Relaxed point defects in CaSiO3 (P-1)

Each is one defect in a periodic cell, named by the atoms that it adds and removes. Nearby atoms may have rearranged, and its site needn't be the most stable one. Unless it was free, the lattice is the bulk crystal's, which may come from another functional.

Sc in place of one Ca atom (Ca11O36ScSi12, charge -2, atomic moments summing to 0.3 μB), loosely relaxed in HSE06:
60
Lattice="-0.7362 5.4788 7.6741 6.3461 -1.8405 7.6672 7.0676 7.3199 -0.0054" pbc="T T T"
O 7.192 7.377 1.491
O 2.783 4.038 1.563
Ca 4.996 3.652 2.206
Si 1.378 0.442 2.463
O 1.605 2.051 2.503
O 5.102 1.905 3.618
O 5.072 5.52 3.695
O 8.318 7.262 3.968
O 1.385 3.902 4.164
Si 5.01 2.019 5.205
Si 4.958 5.221 5.251
Ca 8.399 9.153 5.253
Ca 8.388 5.499 5.437
O 4.679 3.626 5.519
Sc 1.353 5.419 5.544
O 3.651 1.348 5.891
O 3.592 5.952 5.877
O 10.705 5.933 5.963
O 6.358 1.781 6.067
O 6.193 5.614 6.212
O 6.26 9.057 6.154
O 1.696 7.19 6.843
Si 3.313 7.31 6.83
Si 10.395 7.32 6.819
O 8.787 7.378 6.899
O 8.54 3.708 7.081
O 1.468 3.883 7.122
Ca 6.138 3.623 7.594
Ca 6.146 11.006 7.623
Ca 6.575 0.077 7.666
Ca 6.717 7.2 7.984
O 4.204 7.315 8.155
O 11.239 7.333 8.182
Si 9.447 3.614 8.391
O 3.899 3.749 8.423
O 11.059 3.673 8.38
Si 2.306 3.852 8.505
O 6.337 1.832 9.155
O 6.42 9.312 9.151
O 6.421 5.226 9.273
O 9.063 4.852 9.446
O 1.984 5.205 9.417
O 8.948 9.882 9.436
Ca 11.222 9.068 9.844
Ca 11.298 5.525 9.963
Si 7.664 2.039 10.136
Ca 4.311 5.454 10.116
O 8.037 7.462 10.077
Si 7.692 9.014 10.122
Si 7.569 4.487 10.187
O 4.322 3.494 11.274
O 11.395 7.327 11.366
O 7.605 4.997 11.745
O 7.474 9.372 11.668
Ca 7.674 7.199 12.51
Si 4.302 3.538 12.872
Si 11.313 7.613 12.939
O 11.064 9.205 13.231
O 9.972 6.793 13.529
O 5.716 3.656 13.754

Cr in place of one Si atom (Ca12CrO36Si11, charge +2), loosely relaxed in r2SCAN:
60
Lattice="-0.7362 5.4788 7.6741 6.3461 -1.8405 7.6672 7.0676 7.3199 -0.0054" pbc="T T T"
O 7.184 7.223 1.556
O 2.716 4.196 1.776
O 1.762 1.87 2.18
Ca 5.028 3.646 2.286
Cr 1.449 0.262 2.411
O 4.987 1.799 3.655
O 5.057 5.551 3.681
O 1.273 3.667 4.008
O 8.312 7.28 3.962
Si 4.918 2.082 5.221
Si 4.927 5.26 5.24
Si 4.932 9.366 5.247
Ca 1.321 5.506 5.373
O 4.586 3.664 5.486
Ca 8.426 5.334 5.502
Ca 8.43 9.27 5.532
O 3.625 1.31 5.916
O 3.616 5.993 5.939
O 10.693 5.993 5.898
O 6.238 1.75 6.095
O 6.234 5.569 6.146
O 6.242 9.038 6.141
Si 3.275 7.306 6.9
O 8.739 7.319 6.888
Si 10.352 7.302 6.865
O 1.658 7.312 6.965
O 8.524 3.599 7.104
O 1.428 3.665 7.145
Ca 6.497 0.074 7.59
Ca 6.138 3.658 7.583
Ca 6.072 10.905 7.568
Ca 6.519 7.297 7.698
O 4.151 7.312 8.246
O 11.246 7.302 8.204
Si 2.376 3.555 8.421
O 3.961 3.631 8.409
Si 9.414 3.647 8.437
O 11.018 3.657 8.409
O 6.465 5.362 9.134
O 6.451 1.897 9.174
O 6.463 9.271 9.172
O 2.019 4.906 9.447
O 9.04 4.964 9.373
O 9.074 9.63 9.415
O 8.054 7.304 9.813
Ca 4.283 1.778 9.987
Ca 4.385 5.486 9.989
Ca 11.209 5.512 9.984
Si 7.733 1.697 10.105
Si 7.736 5.711 10.064
Si 7.741 8.888 10.078
O 11.419 7.263 11.348
O 4.353 3.669 11.368
O 7.613 5.431 11.623
O 7.648 9.177 11.643
Si 11.278 10.712 12.92
Ca 7.701 7.31 13.018
O 10.956 9.116 13.175
O 9.975 6.77 13.586
O 5.487 3.722 13.874

Cr in place of one Si atom (Ca12CrO36Si11, charge -2, atomic moments summing to 3.3 μB), loosely relaxed in r2SCAN:
60
Lattice="-0.7362 5.4788 7.6741 6.3461 -1.8405 7.6672 7.0676 7.3199 -0.0054" pbc="T T T"
O 4.95 5.437 0.828
O 7.202 7.222 1.489
O 2.799 4.117 2.105
O 1.705 1.808 2.201
Ca 5.028 3.717 2.269
Si 1.401 0.223 2.431
Si 1.426 3.409 2.506
O 5.052 1.813 3.684
O 5.142 5.534 3.749
O 8.351 7.279 3.985
O 1.07 3.609 4.065
Si 4.927 2.06 5.253
Si 4.923 5.259 5.287
Ca 1.289 5.48 5.325
Ca 8.316 5.477 5.381
Ca 8.369 9.14 5.407
O 4.643 3.652 5.535
O 3.592 1.311 5.883
O 3.563 5.964 5.909
O 10.678 5.995 5.917
O 6.209 9.023 6.142
O 6.188 1.653 6.161
O 6.156 5.661 6.235
O 8.235 3.692 6.733
O 1.647 7.301 6.914
Si 3.252 7.309 6.858
O 8.735 7.34 6.939
Si 10.34 7.318 6.867
O 1.497 3.648 7.112
Ca 6.201 3.678 7.636
Ca 6.177 10.978 7.619
Ca 6.565 -0.012 7.742
Ca 6.534 7.315 7.768
Cr 9.434 3.383 8.148
O 4.155 7.297 8.185
O 11.255 7.366 8.182
O 3.972 3.667 8.424
Si 2.367 3.657 8.458
O 6.507 9.269 9.141
O 6.516 1.923 9.191
O 6.446 5.405 9.189
O 1.991 4.95 9.437
O 9.112 9.638 9.389
O 9.091 5.064 9.481
Ca 4.336 1.788 9.935
Ca 11.273 5.402 9.894
O 8.013 7.338 9.865
Ca 4.306 5.515 9.968
Si 7.778 5.708 10.097
Si 7.775 8.925 10.062
O 11.414 7.281 11.316
O 4.303 3.676 11.364
O 7.666 9.244 11.609
O 7.513 5.461 11.661
Si 11.276 7.526 12.885
Si 11.252 10.714 12.92
Ca 7.633 7.374 13.026
O 10.939 9.115 13.155
O 9.966 6.731 13.499
O 5.478 3.742 13.827

Cr in place of one Si atom (Ca12CrO36Si11, charge -4, atomic moments summing to 3.1 μB), loosely relaxed in r2SCAN:
60
Lattice="-0.7362 5.4788 7.6741 6.3461 -1.8405 7.6672 7.0676 7.3199 -0.0054" pbc="T T T"
O 2.91 4.038 1.341
O 7.184 7.243 1.521
Ca 4.957 3.705 2.198
Si 1.393 0.272 2.476
O 1.653 1.845 2.471
O 5.05 1.881 3.608
O 5.106 5.565 3.675
O 8.317 7.133 3.993
Ca 8.278 9.19 5.127
Si 4.991 2.091 5.185
Si 4.995 5.298 5.239
Si 4.928 9.399 5.278
Ca 1.276 5.327 5.384
O 4.741 3.684 5.516
Ca 8.417 5.502 5.467
O 3.677 1.351 5.863
O 3.664 6.015 5.895
O 6.319 1.679 5.99
O 10.682 6.037 5.974
O 6.248 5.665 6.19
O 6.182 9.036 6.217
O 8.588 3.713 6.941
O 1.698 7.237 6.918
Si 3.292 7.314 6.873
O 8.761 7.442 6.916
Si 10.365 7.401 6.88
O 1.494 3.637 7.162
Ca 6.188 3.591 7.569
Ca 6.219 11.01 7.617
Ca 6.679 0.092 7.826
Ca 6.725 7.223 7.998
O 4.228 7.298 8.187
O 11.234 7.37 8.216
Si 9.493 3.613 8.272
O 11.116 3.775 8.25
O 3.961 3.715 8.436
Si 2.362 3.679 8.518
O 6.312 1.924 8.949
O 6.437 5.198 9.215
O 6.457 9.39 9.197
O 9.065 4.878 9.301
O 1.985 5.032 9.415
O 9.09 9.745 9.523
Ca 4.3 5.554 9.913
Ca 11.267 5.554 9.86
O 7.946 7.43 10.01
Si 7.733 8.992 10.139
Ca 4.573 1.891 10.217
Si 7.625 4.572 10.219
Cr 7.751 2.049 10.352
O 4.27 3.885 11.44
O 11.319 7.194 11.394
O 7.627 5.281 11.678
O 7.544 9.359 11.691
O 6.552 1.818 11.885
Ca 7.703 7.255 12.658
Si 11.271 10.788 12.965
O 10.926 9.171 13.079
O 9.934 6.828 13.609
O 5.459 3.785 13.922

Cr in place of one Si atom (Ca12CrO36Si11, charge -3, atomic moments summing to 2.6 μB), loosely relaxed in r2SCAN:
60
Lattice="-0.7362 5.4788 7.6741 6.3461 -1.8405 7.6672 7.0676 7.3199 -0.0054" pbc="T T T"
O 4.917 5.403 0.854
O 7.186 7.228 1.521
O 1.713 1.817 2.232
O 2.824 4.17 2.328
Ca 5.1 3.708 2.382
Si 1.398 0.22 2.452
Si 1.426 3.421 2.592
O 5.07 1.689 3.673
O 5.402 5.548 3.689
O 8.381 7.272 4.007
O 0.984 3.584 4.126
Si 4.957 1.995 5.23
Si 4.963 5.264 5.203
O 4.853 3.597 5.404
Ca 8.344 5.43 5.405
Ca 1.442 5.529 5.413
Ca 8.335 9.133 5.443
O 3.572 5.811 5.667
O 3.585 1.342 5.901
O 10.697 6.03 5.912
O 6.161 9.047 6.117
O 6.196 1.56 6.153
O 6.206 5.613 6.209
O 8.329 3.577 6.765
Si 10.331 7.335 6.876
O 8.725 7.338 6.954
O 1.459 3.586 7.147
Si 2.941 8.214 7.38
Ca 6.217 3.665 7.561
Ca 6.156 10.979 7.613
Ca 6.363 7.315 7.661
Ca 6.574 -0.016 7.762
Cr 9.443 3.171 8.214
O 11.245 7.379 8.193
O 4.087 7.44 8.281
O 3.967 3.637 8.397
Si 2.362 3.623 8.464
O 6.414 5.452 9.1
O 6.548 9.202 9.099
O 6.576 1.963 9.208
O 9.027 4.974 9.309
O 1.967 4.918 9.438
O 9.147 9.602 9.41
Ca 11.214 5.38 9.91
Ca 4.269 5.536 9.857
O 8.092 7.284 9.949
Ca 4.386 1.816 9.959
Si 7.76 5.65 10.01
Si 7.802 8.873 10.043
O 4.309 3.731 11.345
O 11.37 7.29 11.293
O 7.482 5.345 11.557
O 7.631 9.239 11.58
Ca 7.587 7.278 12.875
Si 11.215 7.545 12.866
Si 11.281 10.757 12.902
O 10.95 9.16 13.114
O 9.906 6.79 13.469
O 5.487 3.753 13.843
O 7.941 5.534 14.596

Cr in place of one Si atom (Ca12CrO36Si11, charge -1, atomic moments summing to 2.6 μB), loosely relaxed in r2SCAN:
60
Lattice="-0.7362 5.4788 7.6741 6.3461 -1.8405 7.6672 7.0676 7.3199 -0.0054" pbc="T T T"
O 4.895 5.476 0.829
O 7.21 7.22 1.488
O 2.778 4.115 1.907
O 1.719 1.813 2.18
Ca 5.017 3.693 2.266
Si 1.417 0.227 2.422
Si 1.428 3.41 2.456
O 5.045 1.813 3.678
O 5.104 5.516 3.734
O 1.193 3.641 4.027
O 8.354 7.28 3.976
Si 4.916 2.056 5.248
Si 4.918 5.246 5.28
Ca 1.301 5.466 5.357
Ca 8.334 5.468 5.355
Ca 8.379 9.148 5.397
O 4.613 3.645 5.534
O 3.594 1.294 5.887
O 3.582 5.989 5.916
O 10.674 5.979 5.935
O 6.192 1.668 6.148
O 6.21 9.02 6.143
O 6.177 5.615 6.213
O 8.315 3.633 6.806
O 1.648 7.325 6.923
Si 3.254 7.313 6.874
O 8.729 7.32 6.936
Si 10.335 7.309 6.875
O 1.483 3.649 7.113
Ca 6.165 3.643 7.617
Ca 6.176 10.975 7.619
Ca 6.55 -0.013 7.729
Ca 6.528 7.307 7.738
O 4.154 7.304 8.203
O 11.244 7.351 8.197
Cr 9.403 3.634 8.277
O 3.965 3.652 8.421
Si 2.359 3.653 8.457
O 6.48 9.241 9.144
O 6.489 1.919 9.19
O 6.476 5.375 9.169
O 2.002 4.957 9.428
O 9.085 9.644 9.398
O 9.123 5.06 9.479
Ca 4.305 1.786 9.942
O 8.039 7.322 9.859
Ca 11.353 5.441 9.953
Ca 4.307 5.502 9.969
Si 7.771 5.709 10.093
Si 7.759 8.912 10.061
O 11.376 7.282 11.343
O 4.299 3.675 11.369
O 7.558 5.432 11.65
O 7.633 9.208 11.616
Si 11.263 7.537 12.913
Si 11.256 10.721 12.926
Ca 7.619 7.331 12.993
O 10.951 9.126 13.184
O 9.944 6.785 13.57
O 5.484 3.749 13.831

Cr in place of one Si atom (Ca12CrO36Si11, atomic moments summing to 1.8 μB), loosely relaxed in r2SCAN:
60
Lattice="-0.7362 5.4788 7.6741 6.3461 -1.8405 7.6672 7.0676 7.3199 -0.0054" pbc="T T T"
O 4.782 5.473 0.729
O 7.19 7.2 1.486
O 2.74 4.115 1.864
O 1.689 1.818 2.149
Ca 5.013 3.627 2.271
Si 1.403 0.226 2.41
Si 1.38 3.401 2.449
O 5.056 1.798 3.679
O 5.072 5.506 3.688
O 1.211 3.646 4.017
O 8.353 7.291 3.967
Si 4.933 2.058 5.248
Si 4.93 5.241 5.246
Ca 8.378 5.491 5.335
Si 4.931 9.38 5.254
Ca 1.322 5.46 5.368
Ca 8.408 9.152 5.4
O 4.602 3.646 5.511
O 3.629 1.286 5.906
O 3.616 5.997 5.911
O 10.688 5.974 5.943
O 6.229 1.718 6.148
O 6.229 9.021 6.144
O 6.215 5.578 6.166
O 1.662 7.321 6.919
Si 3.27 7.31 6.876
O 8.741 7.315 6.933
Si 10.349 7.303 6.885
O 8.469 3.637 6.953
O 1.468 3.642 7.113
Ca 6.109 3.65 7.608
Ca 6.197 10.974 7.595
Ca 6.55 -0.01 7.712
Ca 6.533 7.303 7.714
O 4.16 7.308 8.212
O 11.245 7.329 8.217
O 3.947 3.641 8.421
Cr 9.401 3.654 8.396
Si 2.34 3.651 8.46
O 6.462 1.94 9.181
O 6.468 5.361 9.158
O 6.445 9.257 9.161
O 1.99 4.967 9.414
O 9.052 9.657 9.416
O 9.103 5.072 9.473
O 8.012 7.328 9.849
Ca 4.278 1.791 9.95
Ca 4.29 5.486 9.973
Ca 11.377 5.493 9.971
Si 7.731 5.729 10.101
Si 7.728 8.921 10.078
O 11.379 7.284 11.349
O 4.298 3.671 11.368
O 7.611 9.188 11.643
O 7.566 5.434 11.653
Si 11.268 10.722 12.925
Ca 7.656 7.309 13.004
O 10.97 9.127 13.195
O 9.96 6.789 13.581
O 5.499 3.752 13.828

Cr in place of one Si atom (Ca30CrO90Si29, charge +1, atomic moments summing to 0.9 μB), relaxed in r2SCAN:
150
Lattice="-0.7216 -9.1603 7.6726 -7.8112 5.4784 7.6802 -13.421 1.8401 -7.661" pbc="T T T"
O -13.307 1.751 -6.167
O -10.702 1.329 -5.929
Si -12.011 2.091 -5.27
O -15.44 3.649 -3.97
O -12.121 -1.792 -3.68
O -12.13 1.866 -3.701
Si -15.548 -0.232 -2.414
Si -8.48 -0.241 -2.397
Ca -12.113 0.065 -2.389
Si -15.556 3.909 -2.4
O -8.773 -1.832 -2.092
O -9.805 0.482 -1.705
O -16.857 3.14 -1.734
O -14.231 -3.731 -1.52
O -14.249 0.093 -1.499
O -7.176 0.117 -1.51
O -14.254 3.567 -1.506
Si -17.212 1.827 -0.77
Si -10.143 1.811 -0.758
O -11.752 1.822 -0.729
O -11.987 -1.833 -0.598
O -4.854 -1.831 -0.564
O -19.049 5.481 -0.541
Ca -7.135 -1.823 -0.081
Ca -13.948 -5.481 0.038
Ca -14.437 -1.823 -0.04
Ca -6.867 1.836 0.047
Ca -13.958 1.833 0.055
O -16.322 1.828 0.569
O -9.257 1.811 0.581
Cr -11.039 -1.816 0.742
O -9.396 -1.837 0.729
O -16.563 -1.846 0.754
Si -3.979 -1.822 0.786
O -2.376 -1.836 0.751
Si -18.165 5.486 0.797
O -16.558 5.477 0.762
O -14.029 -3.523 1.523
O -6.969 -3.549 1.515
O -14.02 -0.125 1.512
O -6.951 -0.116 1.502
O -14.064 3.77 1.533
O -4.359 -3.131 1.746
O -18.507 -0.511 1.73
O -4.345 -0.509 1.736
O -11.411 -3.171 1.797
O -11.394 -0.427 1.752
O -18.523 4.176 1.765
O -11.454 4.187 1.763
O -12.423 -5.477 2.132
O -5.355 1.827 2.143
O -19.507 1.818 2.197
O -12.458 1.845 2.176
Ca -9.125 -7.337 2.31
Ca -9.112 -3.756 2.34
Ca -16.236 -3.684 2.293
Ca -16.224 0.012 2.312
Ca -2.054 0.02 2.298
Ca -16.242 3.624 2.28
Ca -9.159 3.651 2.28
Si -12.77 -3.914 2.444
Si -5.663 -3.896 2.409
Ca -9.079 0.069 2.366
Si -5.657 0.235 2.416
Si -12.766 0.262 2.448
Si -19.827 3.412 2.427
Si -12.766 3.441 2.431
O -9.092 -5.563 3.711
O -16.171 -1.802 3.708
O -9.121 -1.816 3.67
O -1.99 -1.804 3.689
O -16.182 1.806 3.711
O -9.092 1.833 3.706
O -16.201 5.49 3.72
O -5.779 -7.332 3.976
O -12.87 -3.651 4.007
O -5.787 -3.638 3.978
O -19.947 -0.096 3.962
O -12.856 -0.033 3.998
O -5.791 -0.034 3.975
O -12.875 3.693 4.001
Si -2.12 -5.249 5.246
Si -9.22 -2.082 5.241
Si -9.204 -5.272 5.277
Si -16.286 -2.072 5.27
Ca -19.901 1.758 5.289
Si -16.277 2.063 5.282
Si -9.205 2.081 5.28
Ca -12.79 -5.459 5.445
Ca -5.715 -5.465 5.402
Ca -19.88 -1.882 5.399
Ca -12.818 -1.852 5.401
Ca -5.732 -1.853 5.374
Ca -5.724 1.841 5.405
Ca -12.779 1.854 5.407
Ca -12.802 5.495 5.371
O -16.606 -3.665 5.537
O -9.539 -3.679 5.496
O -2.456 -3.664 5.514
O -9.536 3.663 5.543
O -10.504 -6.039 5.949
O -3.42 -6.014 5.916
O -10.523 -1.329 5.927
O -3.433 -1.322 5.929
O -10.507 1.298 5.925
O -17.591 -1.314 5.955
O -17.598 1.323 5.951
O -7.92 -1.745 6.137
O -7.9 -5.594 6.166
O -14.99 -1.736 6.176
O -14.966 1.712 6.157
O -7.903 1.731 6.164
O -5.388 -7.306 6.93
Si -3.78 -7.319 6.892
O -19.557 0.017 6.931
Si -17.948 -0.001 6.908
O -12.472 0.001 6.934
Si -10.864 -0.015 6.892
O -5.399 -0.008 6.935
O -12.704 -3.673 7.127
O -5.632 -3.683 7.109
Ca -15.081 -3.662 7.64
Ca -8.005 -3.668 7.625
Ca -7.997 3.66 7.633
Ca -14.677 -0.02 7.723
Ca -7.61 -0.017 7.704
O -2.89 -7.304 8.23
O -9.975 -0.008 8.228
O -17.068 0.018 8.252
O -10.21 -3.681 8.414
Si -4.75 -3.677 8.449
Si -11.817 -3.662 8.466
O -7.703 -5.405 9.195
O -14.771 -1.939 9.192
O -7.695 -1.944 9.157
O -7.703 1.911 9.194
O -5.1 -4.979 9.426
O -12.163 -2.346 9.419
O -13.157 -0.002 9.818
Ca -9.88 1.792 9.943
Ca -9.867 -1.831 9.972
Si -6.403 -5.747 10.09
Si -13.473 -1.594 10.094
Si -6.404 -1.625 10.069
O -9.829 -3.648 11.373
O -9.807 -0.035 11.359
O -6.508 -5.497 11.661
Si -9.934 -3.907 12.936
O -11.241 -3.156 13.619
O -8.635 -3.568 13.838

Cr in place of one Si atom (Ca12CrO36Si11, charge +2), loosely relaxed in HSE06:
60
Lattice="-0.7362 5.4788 7.6741 6.3461 -1.8405 7.6672 7.0676 7.3199 -0.0054" pbc="T T T"
O 7.182 7.218 1.465
O 2.71 4.177 1.833
O 1.708 1.853 2.068
Si 1.405 0.262 2.368
Ca 5.071 3.496 2.364
O 5.004 5.498 3.625
O 5.107 1.719 3.711
O 8.321 7.383 3.926
O 1.273 3.648 3.997
Si 4.924 5.228 5.197
Ca 8.388 5.585 5.212
Si 4.957 2.041 5.265
Si 4.943 9.407 5.292
O 4.58 3.632 5.442
Ca 1.349 5.444 5.383
Ca 8.455 9.167 5.43
O 3.651 6.002 5.913
O 10.686 5.965 5.944
O 3.677 1.27 5.957
O 6.244 5.529 6.087
O 6.277 1.788 6.161
O 6.257 9.041 6.151
O 1.673 7.327 6.886
Si 3.281 7.309 6.875
O 8.744 7.295 6.917
Si 10.353 7.277 6.902
O 1.47 3.652 7.107
O 8.581 3.64 7.196
Ca 6 3.666 7.595
Ca 6.513 7.298 7.647
Ca 6.281 10.98 7.574
Ca 6.536 -0.002 7.656
O 4.146 7.329 8.228
O 10.979 3.631 8.331
O 11.224 7.27 8.25
O 3.922 3.634 8.431
Si 2.322 3.655 8.462
Cr 9.413 3.66 8.55
O 6.463 5.357 9.116
O 6.441 1.969 9.171
O 6.414 9.25 9.181
O 1.976 4.973 9.407
O 9.088 5.031 9.441
O 9.012 9.669 9.413
O 8.019 7.32 9.849
Ca 4.227 1.796 9.941
Ca 4.263 5.43 10.004
Si 7.644 1.53 10.116
Ca 11.474 5.596 10.079
Si 7.655 5.763 10.089
Si 7.71 8.924 10.084
O 4.283 3.617 11.381
O 11.392 7.352 11.384
O 7.6 5.383 11.61
O 7.6 9.165 11.657
Ca 7.675 7.234 12.944
Si 11.271 10.711 12.942
O 10.969 9.133 13.299
O 9.974 6.793 13.59
O 5.516 3.754 13.816

Cr in place of one Si atom (Ca12CrO36Si11, charge +1, atomic moments summing to 0.9 μB), loosely relaxed in HSE06:
60
Lattice="-0.7362 5.4788 7.6741 6.3461 -1.8405 7.6672 7.0676 7.3199 -0.0054" pbc="T T T"
O 4.709 5.47 0.725
O 7.17 7.217 1.475
O 2.716 4.154 1.798
O 1.695 1.842 2.093
Ca 5.023 3.562 2.322
Si 1.393 0.255 2.381
O 5.074 1.765 3.689
O 5.042 5.503 3.66
O 8.33 7.349 3.938
O 1.258 3.646 3.989
Si 4.928 5.233 5.222
Ca 8.37 5.552 5.244
Si 4.943 2.052 5.251
Si 4.933 9.395 5.272
Ca 1.335 5.451 5.358
Ca 8.427 9.164 5.405
O 4.586 3.64 5.474
O 3.654 1.275 5.922
O 3.636 6.002 5.909
O 10.682 5.964 5.942
O 6.254 1.761 6.146
O 6.231 5.543 6.128
O 6.238 9.03 6.144
O 1.664 7.325 6.885
Si 3.271 7.31 6.869
O 8.739 7.303 6.907
Si 10.346 7.291 6.884
O 1.46 3.648 7.113
O 8.509 3.636 7.079
Ca 6.042 3.655 7.615
Ca 6.245 10.976 7.59
Ca 6.539 -0.002 7.679
Ca 6.518 7.298 7.68
O 4.145 7.322 8.213
O 11.228 7.297 8.224
O 3.921 3.637 8.43
Cr 9.434 3.653 8.41
Si 2.32 3.653 8.464
O 6.458 5.358 9.132
O 6.444 1.955 9.172
O 6.417 9.248 9.179
O 1.969 4.972 9.408
O 9.089 5.052 9.389
O 9.017 9.662 9.415
O 8.011 7.316 9.842
Ca 4.25 1.795 9.94
Ca 4.274 5.457 9.99
Ca 11.403 5.548 10.032
Si 7.701 1.563 10.092
Si 7.711 5.725 10.066
Si 7.71 8.911 10.08
O 4.284 3.64 11.373
O 11.372 7.322 11.367
O 7.604 5.395 11.607
O 7.606 9.166 11.651
Ca 7.653 7.242 12.941
Si 11.268 10.716 12.931
O 10.97 9.13 13.252
O 9.961 6.798 13.586
O 5.504 3.752 13.819

Cr in place of one Si atom (Ca12CrO36Si11, atomic moments summing to 1.8 μB), relaxed in HSE06:
60
Lattice="-0.7362 5.4788 7.6741 6.3461 -1.8405 7.6672 7.0676 7.3199 -0.0054" pbc="T T T"
O 4.764 5.473 0.739
O 7.187 7.208 1.489
O 2.737 4.122 1.861
O 1.689 1.82 2.151
Ca 5.009 3.625 2.272
Si 1.399 0.232 2.411
Si 1.384 3.401 2.447
O 5.059 1.8 3.68
O 5.081 5.5 3.69
O 1.216 3.646 4.013
O 8.339 7.296 3.965
Si 4.935 2.06 5.246
Si 4.932 5.237 5.245
Ca 8.377 5.493 5.329
Si 4.935 9.383 5.253
Ca 1.321 5.466 5.358
Ca 8.409 9.154 5.401
O 4.603 3.645 5.51
O 3.634 1.285 5.9
O 3.62 5.999 5.9
O 10.695 5.978 5.932
O 6.231 1.725 6.144
O 6.231 9.026 6.141
O 6.214 5.571 6.165
O 1.67 7.322 6.909
Si 3.274 7.308 6.867
O 8.747 7.314 6.921
Si 10.353 7.302 6.875
O 8.473 3.638 6.976
O 1.462 3.646 7.126
Ca 6.107 3.65 7.617
Ca 6.191 10.975 7.607
Ca 6.551 -0.01 7.704
Ca 6.533 7.3 7.708
O 4.163 7.306 8.2
O 11.246 7.327 8.205
O 3.937 3.641 8.431
Cr 9.398 3.653 8.402
Si 2.333 3.653 8.47
O 6.463 1.935 9.184
O 6.471 5.365 9.16
O 6.441 9.251 9.168
O 1.983 4.965 9.425
O 9.044 9.659 9.422
O 9.099 5.059 9.478
Ca 4.276 1.791 9.945
O 8.013 7.327 9.851
Ca 4.291 5.481 9.981
Ca 11.375 5.49 9.982
Si 7.734 5.73 10.099
Si 7.725 8.916 10.079
O 4.31 3.664 11.37
O 11.384 7.29 11.351
O 7.56 5.443 11.649
O 7.606 9.184 11.642
Si 11.272 10.718 12.924
Ca 7.659 7.311 13.01
O 10.969 9.126 13.194
O 9.968 6.786 13.575
O 5.501 3.745 13.827

Cr in place of one Si atom (Ca12CrO36Si11, charge -1, atomic moments summing to 2.7 μB), relaxed in HSE06:
60
Lattice="-0.7362 5.4788 7.6741 6.3461 -1.8405 7.6672 7.0676 7.3199 -0.0054" pbc="T T T"
O 4.892 5.476 0.847
O 7.208 7.23 1.493
O 2.778 4.115 1.888
O 1.723 1.814 2.184
Ca 5.013 3.696 2.267
Si 1.413 0.232 2.425
Si 1.435 3.411 2.445
O 5.048 1.815 3.679
O 5.109 5.51 3.741
O 1.205 3.645 4.015
O 8.34 7.28 3.975
Si 4.915 2.056 5.247
Si 4.916 5.242 5.283
Ca 1.3 5.476 5.343
Ca 8.329 5.457 5.36
Ca 8.383 9.151 5.392
O 4.612 3.643 5.535
O 3.596 1.291 5.879
O 3.582 5.992 5.906
O 10.681 5.98 5.929
O 6.19 1.669 6.143
O 6.214 9.028 6.139
O 6.171 5.612 6.214
O 8.311 3.637 6.835
O 1.651 7.327 6.915
Si 3.254 7.311 6.867
O 8.732 7.32 6.924
Si 10.337 7.309 6.866
O 1.479 3.653 7.125
Ca 6.17 3.644 7.623
Ca 6.169 10.977 7.638
Ca 6.549 -0.014 7.721
Ca 6.525 7.306 7.732
O 4.153 7.301 8.192
O 11.243 7.349 8.184
Cr 9.416 3.634 8.284
O 3.957 3.653 8.432
Si 2.353 3.655 8.466
O 6.477 9.233 9.15
O 6.489 1.912 9.191
O 6.477 5.382 9.17
O 1.995 4.953 9.44
O 9.078 9.646 9.401
O 9.119 5.053 9.471
Ca 4.304 1.786 9.937
O 8.042 7.321 9.859
Ca 11.352 5.431 9.962
Ca 4.31 5.496 9.975
Si 7.776 5.711 10.087
Si 7.757 8.906 10.061
O 11.38 7.287 11.347
O 4.311 3.668 11.372
O 7.557 5.444 11.643
O 7.629 9.204 11.613
Si 11.266 7.541 12.915
Si 11.259 10.717 12.925
Ca 7.617 7.344 13.007
O 10.946 9.126 13.183
O 9.951 6.785 13.571
O 5.486 3.74 13.828

Cr in place of one Si atom (Ca12CrO36Si11, charge -2, atomic moments summing to 3.3 μB), relaxed in HSE06:
60
Lattice="-0.7362 5.4788 7.6741 6.3461 -1.8405 7.6672 7.0676 7.3199 -0.0054" pbc="T T T"
O 4.962 5.442 0.837
O 7.204 7.228 1.49
O 2.8 4.11 2.073
O 1.705 1.803 2.204
Ca 5.019 3.735 2.268
Si 1.398 0.222 2.434
Si 1.435 3.405 2.493
O 5.057 1.819 3.687
O 5.148 5.528 3.761
O 8.343 7.269 3.984
O 1.081 3.611 4.05
Si 4.923 2.059 5.254
Si 4.92 5.255 5.294
Ca 1.287 5.49 5.314
Ca 8.312 5.451 5.39
Ca 8.369 9.138 5.4
O 4.643 3.649 5.541
O 3.59 1.303 5.872
O 3.562 5.972 5.904
O 10.684 5.992 5.916
O 6.21 9.027 6.137
O 6.18 1.643 6.154
O 6.149 5.655 6.244
O 8.229 3.656 6.729
O 1.651 7.321 6.91
Si 3.253 7.312 6.852
O 8.737 7.335 6.928
Si 10.339 7.316 6.859
O 1.5 3.652 7.121
Ca 6.217 3.671 7.644
Ca 6.177 10.977 7.633
Ca 6.563 -0.013 7.736
Ca 6.529 7.317 7.766
Cr 9.453 3.424 8.141
O 4.152 7.302 8.175
O 11.254 7.364 8.169
O 3.97 3.67 8.434
Si 2.367 3.659 8.465
O 6.503 9.26 9.142
O 6.516 1.914 9.19
O 6.451 5.415 9.195
O 1.988 4.946 9.447
O 9.109 9.639 9.389
O 9.099 5.074 9.512
Ca 4.335 1.785 9.933
Ca 11.273 5.387 9.901
O 8.013 7.341 9.872
Ca 4.311 5.512 9.977
Si 7.781 5.713 10.103
Si 7.774 8.925 10.057
O 11.411 7.286 11.322
O 4.315 3.672 11.367
O 7.66 9.244 11.601
O 7.496 5.468 11.661
Si 11.276 7.532 12.889
Si 11.255 10.712 12.919
Ca 7.613 7.376 13.01
O 10.934 9.118 13.153
O 9.964 6.747 13.512
O 5.48 3.735 13.825
